Relaxed point defects in CsRb2Ag3Sb2 (R-3m)

Each is one defect in a periodic cell, named by the atoms that it adds and removes. Nearby atoms may have rearranged, and its site needn't be the most stable one. Unless it was free, the lattice is the bulk crystal's, which may come from another functional.

Rb in place of one Sb atom (Ag18Cs6Rb13Sb11, charge -2), relaxed in r2SCAN+rVV10:
48
Lattice="-3.1856 -9.1962 7.6506 -9.5569 1.8392 7.6506 -9.5569 -1.8392 -7.6506" pbc="T T T"
Ag -11.075 -6.301 -3.844
Ag -14.067 -0.92 -3.803
Ag -5.033 -0.92 -3.811
Ag -9.562 -3.512 -3.673
Ag -11.063 -1.001 -3.629
Ag -8.022 -0.976 -3.604
Rb -12.788 -3.73 -1.91
Rb -6.283 -3.734 -1.912
Rb -9.529 -1.836 -0.712
Cs -12.751 -11.016 0.047
Cs -9.594 -5.724 0.045
Sb -9.571 -9.19 1.634
Sb -12.702 -3.64 1.679
Sb -6.451 -3.596 1.67
Rb -12.781 -7.44 1.778
Rb -16.03 -1.818 1.822
Rb -3.109 -1.796 1.816
Rb -9.595 -1.859 2.595
Ag -11.219 -4.7 3.705
Ag -14.33 -4.609 3.669
Ag -4.865 -4.553 3.702
Ag -12.852 -1.857 3.735
Ag -9.677 -7.482 3.769
Ag -7.863 -4.583 3.788
Ag -6.319 -1.849 3.761
Ag -15.734 -7.609 3.876
Ag -17.641 -4.343 3.906
Rb -19.103 -7.333 5.62
Sb -15.928 -5.535 5.639
Sb -3.225 -5.548 5.611
Rb -6.389 -7.356 5.672
Rb -12.726 -7.278 5.719
Sb -9.541 -5.495 5.661
Sb -12.737 0.021 5.667
Sb -6.342 0.029 5.692
Rb -9.523 -1.823 5.949
Cs -16.144 -9.104 7.723
Cs -9.335 -9.052 7.687
Cs -12.701 -3.69 7.654
Cs -6.414 -3.719 7.695
Sb -12.722 -7.465 9.32
Sb -6.383 -7.332 9.271
Sb -9.561 -1.885 9.346
Rb -15.958 -5.532 9.399
Rb -9.487 -5.492 9.479
Ag -14.27 -8.203 11.449
Ag -11.168 -8.229 11.433
Ag -12.772 -5.625 11.36

Rb in place of one Sb atom (Ag18Cs6Rb13Sb11, charge -4), relaxed in r2SCAN+rVV10:
48
Lattice="-3.1856 -9.1962 7.6506 -9.5569 1.8392 7.6506 -9.5569 -1.8392 -7.6506" pbc="T T T"
Cs -9.575 -1.827 -7.515
Ag -8.085 -1.015 -3.762
Ag -13.977 -0.93 -3.761
Ag -9.54 -3.49 -3.692
Ag -10.99 -1.01 -3.681
Ag -10.9 -6.005 -3.634
Rb -6.319 -3.751 -1.906
Rb -12.866 -3.735 -1.866
Rb -9.514 -1.851 -0.781
Cs -9.555 -5.724 0.081
Cs -15.997 -5.544 0.104
Sb -9.528 -9.134 1.646
Sb -12.673 -3.62 1.674
Sb -6.523 -3.602 1.65
Rb -12.791 -7.422 1.758
Rb -16.007 -1.789 1.828
Rb -3.092 -1.794 1.883
Rb -9.624 -1.9 2.554
Ag -9.639 -7.405 3.761
Ag -7.939 -4.655 3.753
Ag -11.265 -4.649 3.799
Ag -14.241 -4.525 3.798
Ag -4.977 -4.513 3.754
Ag -6.376 -1.912 3.805
Ag -15.712 -7.677 3.906
Ag -17.62 -4.313 3.881
Ag -12.828 -1.945 3.863
Ag -8.334 -10.075 3.953
Sb -3.188 -5.537 5.498
Rb -19.137 -7.319 5.64
Sb -15.944 -5.577 5.625
Rb -12.71 -7.303 5.709
Rb -6.383 -7.335 5.676
Sb -9.553 -5.48 5.729
Sb -12.782 0.026 5.714
Sb -6.356 0.045 5.659
Rb -9.562 -1.822 5.903
Cs -16.17 -9.109 7.717
Cs -9.342 -9.064 7.725
Cs -12.72 -3.689 7.735
Sb -6.453 -7.294 9.22
Sb -12.777 -7.581 9.279
Sb -9.543 -1.911 9.271
Rb -15.911 -5.535 9.382
Rb -9.587 -5.5 9.564
Ag -12.861 -5.775 11.428
Ag -14.313 -8.251 11.472
Ag -11.256 -8.262 11.453

Rb in place of one Sb atom (Ag18Cs6Rb13Sb11, charge +1, atomic moments summing to 0.4 μB), loosely relaxed in r2SCAN+rVV10:
48
Lattice="-3.1856 -9.1962 7.6506 -9.5569 1.8392 7.6506 -9.5569 -1.8392 -7.6506" pbc="T T T"
Ag -9.613 -3.336 -3.97
Ag -10.985 -1.025 -3.995
Ag -8.097 -0.976 -3.784
Rb -12.791 -3.731 -2.008
Rb -6.345 -3.659 -2.009
Rb -9.642 -1.856 -0.672
Cs -9.543 -5.79 0.044
Rb -12.761 -7.348 1.718
Sb -12.632 -3.639 1.678
Sb -6.505 -3.621 1.673
Sb -9.608 -9.213 1.803
Rb -15.909 -1.853 1.786
Rb -3.196 -1.842 1.774
Sb -19.063 -3.624 1.98
Rb -9.56 -1.839 2.699
Ag -14.228 -4.562 3.743
Ag -4.907 -4.572 3.7
Ag -9.567 -7.394 3.81
Ag -15.891 -7.318 3.804
Ag -17.428 -4.634 3.826
Ag -11.189 -4.649 3.766
Ag -7.925 -4.649 3.768
Ag -12.792 -1.879 3.765
Ag -6.319 -1.87 3.77
Rb -12.703 -7.375 5.64
Sb -3.303 -5.587 5.632
Rb -19.106 -7.339 5.725
Sb -9.56 -5.487 5.742
Sb -12.708 -0.023 5.721
Sb -6.379 -0.006 5.73
Rb -6.415 -7.379 5.797
Sb -15.793 -5.488 5.779
Rb -9.541 -1.832 6.095
Cs -12.753 -3.684 7.647
Cs -6.351 -3.683 7.634
Cs -16.146 -9.063 7.726
Cs -9.359 -9.075 7.712
Sb -12.734 -7.503 9.322
Sb -6.363 -7.293 9.477
Rb -15.913 -5.521 9.473
Rb -9.584 -5.497 9.46
Ag -17.537 -8.27 11.431
Ag -7.947 -8.255 11.436
Ag -14.34 -8.216 11.413
Ag -11.134 -8.208 11.421
Ag -12.769 -5.647 11.356
Ag -11.19 -2.8 11.43
Cs -12.741 -7.326 15.235

Rb in place of one Sb atom (Ag18Cs6Rb13Sb11, charge -1, atomic moments summing to 0.4 μB), relaxed in r2SCAN+rVV10:
48
Lattice="-3.1856 -9.1962 7.6506 -9.5569 1.8392 7.6506 -9.5569 -1.8392 -7.6506" pbc="T T T"
Ag -11.119 -6.362 -3.843
Ag -9.454 -3.457 -3.818
Ag -4.982 -0.927 -3.803
Ag -8.016 -1.075 -3.738
Ag -11.099 -0.965 -3.693
Rb -12.757 -3.707 -1.965
Rb -6.252 -3.743 -1.905
Rb -9.533 -1.834 -0.744
Cs -12.766 -11.001 0.029
Cs -9.574 -5.74 0.037
Sb -9.624 -9.193 1.735
Sb -12.677 -3.648 1.67
Sb -6.47 -3.615 1.69
Rb -12.802 -7.41 1.772
Rb -15.977 -1.844 1.795
Rb -3.161 -1.797 1.789
Rb -9.584 -1.845 2.6
Ag -11.216 -4.667 3.736
Ag -14.286 -4.595 3.694
Ag -4.881 -4.561 3.717
Ag -12.817 -1.878 3.744
Ag -17.314 -10.102 3.82
Ag -9.639 -7.433 3.797
Ag -7.891 -4.597 3.8
Ag -6.324 -1.847 3.763
Ag -15.791 -7.586 3.861
Ag -17.621 -4.396 3.896
Sb -3.244 -5.554 5.634
Sb -15.908 -5.538 5.648
Rb -6.394 -7.362 5.685
Rb -19.108 -7.344 5.671
Rb -12.727 -7.325 5.684
Sb -9.558 -5.485 5.706
Sb -12.713 0.006 5.673
Sb -6.345 0.026 5.698
Rb -9.518 -1.822 5.992
Cs -16.153 -9.092 7.737
Cs -9.351 -9.052 7.7
Cs -12.734 -3.701 7.656
Cs -6.398 -3.72 7.693
Sb -12.723 -7.459 9.319
Sb -6.389 -7.334 9.279
Rb -15.953 -5.543 9.427
Sb -9.602 -1.807 9.44
Rb -9.504 -5.467 9.481
Ag -11.155 -8.218 11.425
Ag -12.764 -5.62 11.362
Ag -14.256 -8.202 11.451

Rb in place of one Sb atom (Ag18Cs6Rb13Sb11, charge -3, atomic moments summing to 0.4 μB), relaxed in r2SCAN+rVV10:
48
Lattice="-3.1856 -9.1962 7.6506 -9.5569 1.8392 7.6506 -9.5569 -1.8392 -7.6506" pbc="T T T"
Cs -9.569 -1.817 -7.534
Ag -11.055 -6.223 -3.806
Ag -14.022 -0.934 -3.793
Ag -5.081 -0.927 -3.773
Ag -9.556 -3.501 -3.727
Ag -11.011 -1.011 -3.688
Ag -8.063 -0.996 -3.709
Rb -12.782 -3.719 -1.901
Rb -6.306 -3.732 -1.919
Rb -9.495 -1.841 -0.777
Cs -9.569 -5.737 0.073
Cs -15.975 -5.551 0.062
Sb -9.532 -9.179 1.625
Sb -12.685 -3.629 1.674
Sb -6.455 -3.6 1.666
Rb -12.78 -7.434 1.778
Rb -16.036 -1.817 1.813
Rb -3.098 -1.779 1.823
Rb -9.596 -1.87 2.558
Ag -11.228 -4.691 3.724
Ag -14.29 -4.569 3.714
Ag -4.86 -4.539 3.717
Ag -9.684 -7.496 3.781
Ag -7.859 -4.587 3.792
Ag -12.853 -1.886 3.776
Ag -6.31 -1.872 3.781
Ag -15.717 -7.652 3.897
Ag -17.683 -4.297 3.919
Rb -19.115 -7.332 5.613
Sb -15.948 -5.541 5.615
Sb -3.207 -5.546 5.608
Rb -12.729 -7.287 5.721
Rb -6.378 -7.347 5.661
Sb -9.539 -5.494 5.667
Sb -12.75 0.02 5.682
Sb -6.337 0.034 5.685
Rb -9.524 -1.813 5.918
Cs -12.711 -3.691 7.648
Cs -16.147 -9.106 7.718
Cs -9.329 -9.054 7.694
Sb -6.416 -7.306 9.24
Sb -12.738 -7.494 9.317
Sb -9.58 -1.912 9.302
Rb -15.928 -5.528 9.395
Rb -9.531 -5.5 9.491
Ag -11.188 -8.237 11.443
Ag -12.799 -5.659 11.394
Ag -14.262 -8.204 11.482

Ag in place of one Sb atom (Ag19Cs6Rb12Sb11, charge -4), relaxed in r2SCAN+rVV10:
48
Lattice="-3.1856 -9.1962 7.6506 -9.5569 1.8392 7.6506 -9.5569 -1.8392 -7.6506" pbc="T T T"
Cs -9.583 -1.825 -7.477
Ag -8.12 -1.06 -3.885
Ag -9.585 -3.593 -3.777
Ag -11.05 -1.004 -3.788
Ag -4.995 -0.923 -3.79
Ag -11.026 -6.237 -3.748
Ag -14.025 -0.925 -3.749
Sb -15.863 -1.809 -1.887
Sb -12.686 -7.309 -1.804
Rb -12.623 -3.611 -1.75
Rb -6.53 -3.642 -1.814
Ag -9.552 -1.862 -1.625
Cs -6.34 0.01 0.047
Cs -9.574 -5.519 0.068
Cs -12.772 0.002 0.081
Sb -9.481 -9.138 1.69
Sb -12.833 -3.682 1.842
Sb -6.29 -3.684 1.848
Rb -16.049 -1.802 1.826
Rb -12.767 -7.438 1.86
Rb -9.563 -1.863 1.893
Rb -3.078 -1.788 1.868
Ag -9.595 -7.373 3.745
Ag -14.469 -4.661 3.736
Ag -11.211 -4.639 3.787
Ag -7.925 -4.596 3.812
Ag -4.666 -4.579 3.814
Ag -12.831 -1.833 3.815
Ag -6.298 -1.84 3.83
Ag -15.786 -7.577 3.869
Ag -17.628 -4.415 3.862
Ag -7.981 0.927 3.855
Rb -19.105 -7.355 5.731
Rb -6.359 -7.333 5.689
Sb -15.986 -5.573 5.732
Sb -9.57 -5.506 5.746
Rb -9.543 -1.793 5.749
Rb -12.725 -7.552 5.828
Sb -12.808 0.021 5.776
Cs -12.724 -3.714 7.576
Cs -6.42 -3.717 7.678
Sb -6.462 -7.31 9.258
Sb -9.576 -1.972 9.285
Rb -15.921 -5.512 9.424
Sb -12.747 -7.309 9.526
Rb -9.538 -5.532 9.509
Ag -14.326 -8.267 11.51
Ag -12.721 -5.422 11.474

One interstitial Rb atom (Ag48Cs16Rb33Sb32, charge +1), relaxed in r2SCAN+rVV10:
129
Lattice="12.7426 -7.3569 -7.6506 0 14.7139 -7.6506 12.7426 7.3569 7.6506" pbc="T T T"
Ag 11.146 2.757 -11.469
Ag 14.316 2.755 -11.468
Ag 12.729 5.504 -11.472
Ag 11.149 8.26 -11.488
Ag 14.28 8.262 -11.485
Ag 9.587 10.952 -11.486
Ag 17.18 8.493 -11.101
Sb 12.736 -3.664 -9.497
Rb 12.734 0.012 -9.507
Sb 9.552 1.844 -9.495
Sb 15.902 1.845 -9.484
Rb 9.552 5.514 -9.505
Rb 15.913 5.521 -9.454
Sb 6.371 7.345 -9.498
Sb 12.726 7.344 -9.49
Sb 19.119 7.372 -9.547
Rb 6.377 10.954 -9.494
Rb 12.802 11.014 -9.487
Rb 19.116 11.083 -9.454
Sb 9.644 12.814 -9.523
Sb 15.934 12.927 -9.485
Sb 22.294 12.922 -9.486
Cs 15.91 -1.798 -7.66
Cs 12.742 3.681 -7.652
Cs 9.581 9.165 -7.653
Cs 19.118 3.676 -7.549
Cs 15.928 9.198 -7.541
Cs 22.295 9.202 -7.547
Rb 12.707 -3.666 -5.816
Sb 12.764 0.02 -5.83
Rb 9.571 1.846 -5.839
Rb 15.931 1.85 -5.798
Sb 9.585 5.526 -5.825
Sb 15.932 5.516 -5.801
Rb 6.371 7.32 -5.814
Rb 12.755 7.345 -5.799
Rb 19.113 7.348 -5.8
Sb 6.383 10.995 -5.777
Sb 12.759 11.018 -5.806
Sb 19.114 11.024 -5.805
Rb 3.124 12.832 -5.802
Rb 9.632 12.837 -5.814
Rb 15.938 12.858 -5.803
Rb 22.291 12.858 -5.805
Rb 6.374 14.721 -5.8
Sb 6.369 -0.005 -5.7
Ag 8.282 -1.107 -4.119
Ag 6.368 2.206 -4.119
Ag 15.923 -3.595 -3.838
Ag 11.217 -0.921 -3.841
Ag 14.342 -0.904 -3.835
Ag 17.53 -0.883 -3.816
Ag 20.702 -0.883 -3.816
Ag 12.757 1.852 -3.837
Ag 19.114 1.858 -3.81
Ag 11.164 4.608 -3.835
Ag 14.336 4.6 -3.829
Ag 17.517 4.606 -3.814
Ag 20.705 4.606 -3.816
Ag 4.726 4.669 -3.83
Ag 7.997 4.657 -3.837
Ag 3.175 7.371 -3.835
Ag 9.571 7.359 -3.826
Ag 15.93 7.356 -3.819
Ag 22.297 7.358 -3.822
Ag 4.743 10.085 -3.821
Ag 8.031 10.076 -3.835
Ag 11.172 10.114 -3.816
Ag 14.342 10.109 -3.817
Ag 17.525 10.111 -3.822
Ag 20.707 10.113 -3.825
Ag 12.76 12.858 -3.823
Ag 19.114 12.866 -3.831
Ag 11.207 15.622 -3.838
Ag 14.334 15.618 -3.841
Ag 17.525 15.611 -3.836
Ag 20.702 15.608 -3.839
Ag 15.898 18.309 -3.829
Ag 8.314 15.848 -3.453
Ag 6.381 12.487 -3.449
Rb 3.127 1.876 -1.854
Rb 9.609 1.88 -1.865
Rb 15.933 1.858 -1.852
Rb 22.294 1.858 -1.851
Sb 6.363 3.787 -1.869
Rb 12.755 7.368 -1.85
Rb 15.931 12.873 -1.856
Sb 15.841 20.172 -1.866
Sb 12.745 3.688 -1.847
Sb 19.112 3.699 -1.834
Rb 6.375 7.438 -1.83
Rb 19.116 7.371 -1.823
Sb 9.594 9.193 -1.828
Sb 15.936 9.199 -1.842
Rb 9.578 12.871 -1.803
Sb 12.759 14.702 -1.842
Rb 12.686 18.37 -1.834
Cs 6.371 0.008 -1.492
Cs 15.926 5.514 -0.075
Cs 22.309 5.516 -0.084
Cs 19.113 11.054 -0.073
Cs 12.778 -0.001 -0.01
Cs 19.114 0.006 0
Cs 25.452 -0.004 -0.005
Cs 9.574 5.555 -0.009
Cs 12.744 11.037 0
Cs 15.907 16.525 -0.001
Sb 15.935 1.79 1.819
Sb 22.294 1.786 1.817
Rb 19.114 3.647 1.819
Rb 12.778 3.692 1.834
Rb 6.369 3.766 1.832
Sb 6.373 7.389 1.848
Sb 12.727 7.376 1.826
Rb 15.915 9.206 1.813
Sb 9.549 12.872 1.849
Sb 15.89 12.893 1.821
Rb 12.727 14.704 1.846
Sb 12.734 18.381 1.844
Sb 3.154 1.869 1.868
Sb 9.593 1.87 1.862
Rb 9.559 9.204 1.853
Ag 17.206 6.25 3.537
Ag 9.564 3.763 3.808
Ag 14.274 6.436 3.813
Ag 11.149 6.45 3.819
Ag 12.729 9.21 3.817
Ag 11.147 11.961 3.821
Ag 14.318 11.966 3.813

One interstitial Cs atom (Ag48Cs17Rb32Sb32, charge +1), relaxed in r2SCAN+rVV10:
129
Lattice="12.7426 -7.3569 -7.6506 0 14.7139 -7.6506 12.7426 7.3569 7.6506" pbc="T T T"
Cs 12.726 7.345 -15.211
Ag 11.141 2.765 -11.457
Ag 12.722 5.503 -11.451
Ag 14.258 8.23 -11.467
Ag 7.969 8.27 -11.46
Ag 11.132 8.268 -11.451
Ag 15.854 10.959 -11.453
Ag 17.417 8.245 -11.45
Sb 12.731 -3.646 -9.489
Rb 12.735 0.018 -9.507
Sb 15.925 1.842 -9.504
Sb 9.552 1.852 -9.477
Rb 9.535 5.512 -9.452
Rb 15.9 5.514 -9.508
Sb 12.702 7.338 -9.458
Sb 6.377 7.356 -9.483
Sb 19.069 7.365 -9.506
Rb 6.375 11.032 -9.511
Rb 12.722 11.021 -9.508
Sb 15.912 12.836 -9.509
Sb 3.202 12.857 -9.493
Sb 9.552 12.876 -9.505
Rb 19.088 11.024 -9.448
Cs 12.75 3.671 -7.706
Cs 19.104 3.713 -7.668
Cs 3.191 9.187 -7.651
Cs 9.552 9.204 -7.71
Cs 15.916 9.188 -7.652
Cs 12.769 14.684 -7.671
Cs 9.554 -1.832 -7.649
Cs 15.905 -1.85 -7.646
Cs 6.35 14.697 -7.642
Cs 22.3 9.191 -7.548
Cs 19.112 14.711 -7.55
Rb 12.708 -3.694 -5.811
Sb 12.736 -0.041 -5.836
Sb 19.075 0.081 -5.776
Rb 9.558 1.811 -5.826
Rb 15.876 1.869 -5.825
Sb 15.96 5.535 -5.835
Rb 6.351 7.361 -5.83
Rb 12.766 7.363 -5.82
Rb 19.118 7.365 -5.813
Sb 6.336 11.04 -5.837
Sb 12.783 11.047 -5.836
Sb 19.122 11.033 -5.799
Rb 3.154 12.839 -5.814
Rb 9.563 12.803 -5.826
Rb 15.946 12.864 -5.812
Rb 22.297 12.868 -5.792
Sb 3.088 16.487 -5.804
Sb 9.612 16.463 -5.773
Sb 9.563 5.517 -5.685
Ag 7.647 4.415 -4.112
Ag 11.473 4.41 -4.106
Ag 9.561 7.732 -4.109
Ag 9.554 -3.68 -3.834
Ag 7.969 -0.934 -3.849
Ag 11.141 -0.937 -3.847
Ag 14.342 -0.925 -3.847
Ag 17.449 -0.913 -3.842
Ag 12.778 1.747 -3.822
Ag 6.34 1.756 -3.839
Ag 19.114 1.975 -3.849
Ag 4.693 4.606 -3.835
Ag 14.433 4.616 -3.819
Ag 17.525 4.606 -3.829
Ag 20.717 4.633 -3.808
Ag 23.877 4.624 -3.817
Ag 3.173 7.366 -3.844
Ag 15.942 7.368 -3.846
Ag 22.292 7.364 -3.801
Ag 1.588 10.11 -3.832
Ag 4.761 10.115 -3.847
Ag 14.355 10.121 -3.845
Ag 17.518 10.11 -3.839
Ag 20.707 10.121 -3.813
Ag 7.902 10.191 -3.822
Ag 11.216 10.192 -3.823
Ag 6.367 12.88 -3.846
Ag 12.755 12.872 -3.826
Ag 19.118 12.872 -3.814
Ag 7.937 15.561 -3.836
Ag 11.272 15.563 -3.845
Ag 14.37 15.622 -3.81
Ag 17.524 15.624 -3.806
Ag 15.943 18.367 -3.819
Ag 20.35 -0.682 -3.452
Ag 9.582 17.961 -3.449
Sb 6.277 3.625 -1.882
Sb 12.845 3.622 -1.874
Rb 6.317 7.396 -1.854
Rb 12.8 7.394 -1.857
Rb 19.113 7.389 -1.858
Sb 15.931 9.201 -1.853
Sb 9.559 9.324 -1.876
Rb 15.956 12.865 -1.856
Rb 3.103 1.796 -1.839
Rb 9.559 1.781 -1.85
Rb 16.014 1.796 -1.833
Rb 22.294 1.88 -1.804
Sb 19.122 3.738 -1.816
Rb 9.56 12.974 -1.832
Sb 12.8 14.696 -1.813
Rb 12.773 18.373 -1.803
Cs 9.564 5.529 -1.485
Cs 19.097 11.026 -0.057
Cs 15.952 5.515 -0.01
Cs 12.755 11.059 -0.01
Sb 15.951 1.815 1.846
Rb 12.821 3.634 1.832
Sb 19.115 7.313 1.811
Rb 15.962 9.208 1.829
Rb 9.562 9.279 1.831
Sb 9.553 12.9 1.847
Sb 15.897 12.889 1.815
Sb 22.296 1.822 1.853
Cs 6.297 3.625 1.884
Rb 19.12 3.658 1.854
Rb 9.542 5.502 1.862
Sb 12.77 7.371 1.86
Rb 12.737 14.717 1.859
Sb 12.725 18.386 1.856
Ag 14.4 6.395 3.793
Ag 17.514 6.432 3.808
Ag 12.738 9.275 3.798
Ag 14.331 11.95 3.814
Ag 11.496 6.639 4.189
Sb 9.547 5.514 5.733

One interstitial Sb atom (Ag48Cs16Rb32Sb33, charge +3), relaxed in r2SCAN+rVV10:
129
Lattice="12.7426 -7.3569 -7.6506 0 14.7139 -7.6506 12.7426 7.3569 7.6506" pbc="T T T"
Ag 12.735 6.065 -12.051
Ag 11.093 8.291 -11.464
Ag 14.355 8.285 -11.465
Ag 9.57 11 -11.436
Ag 15.885 10.994 -11.429
Sb 12.673 3.845 -10.404
Sb 12.732 -3.671 -9.517
Sb 15.917 1.849 -9.484
Sb 9.583 1.885 -9.509
Sb 12.716 7.176 -9.54
Sb 6.335 7.368 -9.514
Sb 19.118 7.359 -9.509
Rb 12.732 11.011 -9.482
Rb 19.106 11.049 -9.51
Rb 6.357 11.05 -9.512
Sb 9.536 12.844 -9.472
Sb 15.923 12.843 -9.471
Sb 3.172 12.872 -9.506
Sb 22.299 12.873 -9.507
Rb 12.745 -0.026 -9.438
Rb 16.013 5.532 -9.428
Rb 9.418 5.559 -9.412
Cs 9.547 -1.893 -7.605
Cs 15.92 -1.893 -7.594
Cs 6.302 3.684 -7.586
Cs 19.157 3.682 -7.589
Cs 9.496 9.216 -7.584
Cs 15.961 9.215 -7.587
Cs 12.73 14.707 -7.64
Cs 12.736 3.633 -6.836
Rb 3.27 12.891 -5.882
Rb 22.202 12.899 -5.883
Rb 12.729 -3.723 -5.835
Sb 12.731 -0.089 -5.777
Sb 9.489 5.536 -5.775
Sb 15.97 5.54 -5.778
Rb 6.346 7.352 -5.821
Rb 19.125 7.357 -5.822
Sb 6.376 11.023 -5.804
Sb 12.734 11.008 -5.805
Sb 19.088 11.027 -5.81
Rb 9.56 12.871 -5.798
Rb 15.911 12.873 -5.798
Rb 9.535 1.812 -5.733
Rb 15.931 1.812 -5.721
Rb 12.725 7.354 -5.735
Ag 1.976 9.914 -4.151
Ag 23.454 9.894 -4.241
Ag 7.955 15.629 -3.854
Ag 17.509 15.634 -3.864
Ag 11.13 -0.982 -3.8
Ag 14.332 -0.984 -3.801
Ag 17.503 -0.952 -3.819
Ag 7.962 -0.949 -3.826
Ag 20.691 -0.926 -3.823
Ag 6.353 1.838 -3.825
Ag 19.118 1.84 -3.829
Ag 4.767 4.624 -3.785
Ag 7.912 4.594 -3.803
Ag 17.548 4.6 -3.807
Ag 20.706 4.626 -3.793
Ag 3.19 7.324 -3.83
Ag 22.292 7.323 -3.833
Ag 9.52 7.378 -3.8
Ag 15.944 7.381 -3.802
Ag 4.825 10.111 -3.821
Ag 7.94 10.1 -3.792
Ag 11.136 10.111 -3.822
Ag 14.339 10.113 -3.824
Ag 17.531 10.101 -3.792
Ag 20.63 10.127 -3.818
Ag 6.38 12.876 -3.831
Ag 12.736 12.865 -3.83
Ag 19.082 12.881 -3.836
Ag 4.778 15.627 -3.823
Ag 11.148 15.628 -3.844
Ag 14.327 15.629 -3.844
Ag 20.68 15.629 -3.831
Ag 12.732 1.655 -3.689
Ag 10.996 4.671 -3.689
Ag 14.464 4.674 -3.692
Rb 3.185 1.834 -1.859
Rb 22.28 1.84 -1.866
Sb 12.732 3.667 -1.899
Rb 9.562 12.863 -1.861
Rb 15.907 12.866 -1.859
Sb 12.737 14.718 -1.855
Rb 12.738 18.394 -1.929
Rb 9.547 1.83 -1.823
Rb 15.924 1.83 -1.827
Sb 6.339 3.663 -1.821
Sb 19.125 3.671 -1.833
Rb 6.391 7.34 -1.825
Rb 12.736 7.356 -1.823
Rb 19.095 7.352 -1.833
Sb 9.549 9.214 -1.824
Sb 15.922 9.214 -1.824
Cs 9.474 16.503 -0.215
Cs 15.99 16.507 -0.185
Cs 6.397 0.007 -0.031
Cs 19.067 0.012 -0.036
Cs 9.555 5.499 0.017
Cs 15.914 5.51 0.011
Cs 12.734 10.988 -0.028
Sb 9.553 1.832 1.836
Sb 15.911 1.838 1.827
Sb 22.293 1.826 1.847
Rb 12.734 3.671 1.791
Rb 19.101 3.664 1.849
Sb 12.739 7.348 1.835
Sb 19.122 7.35 1.847
Sb 9.545 12.872 1.842
Sb 15.931 12.866 1.847
Rb 12.74 14.61 1.776
Sb 3.165 1.818 1.855
Rb 6.362 3.66 1.857
Sb 6.344 7.342 1.853
Rb 9.551 9.184 1.853
Rb 15.917 9.179 1.857
Sb 12.74 18.379 1.905
Ag 9.55 3.68 3.803
Ag 15.921 3.681 3.802
Ag 11.14 6.432 3.802
Ag 14.335 6.434 3.803
Ag 17.52 6.433 3.822
Ag 12.732 9.209 3.786
Ag 14.329 11.95 3.817
Ag 11.147 11.954 3.812
Cs 12.726 7.453 7.366
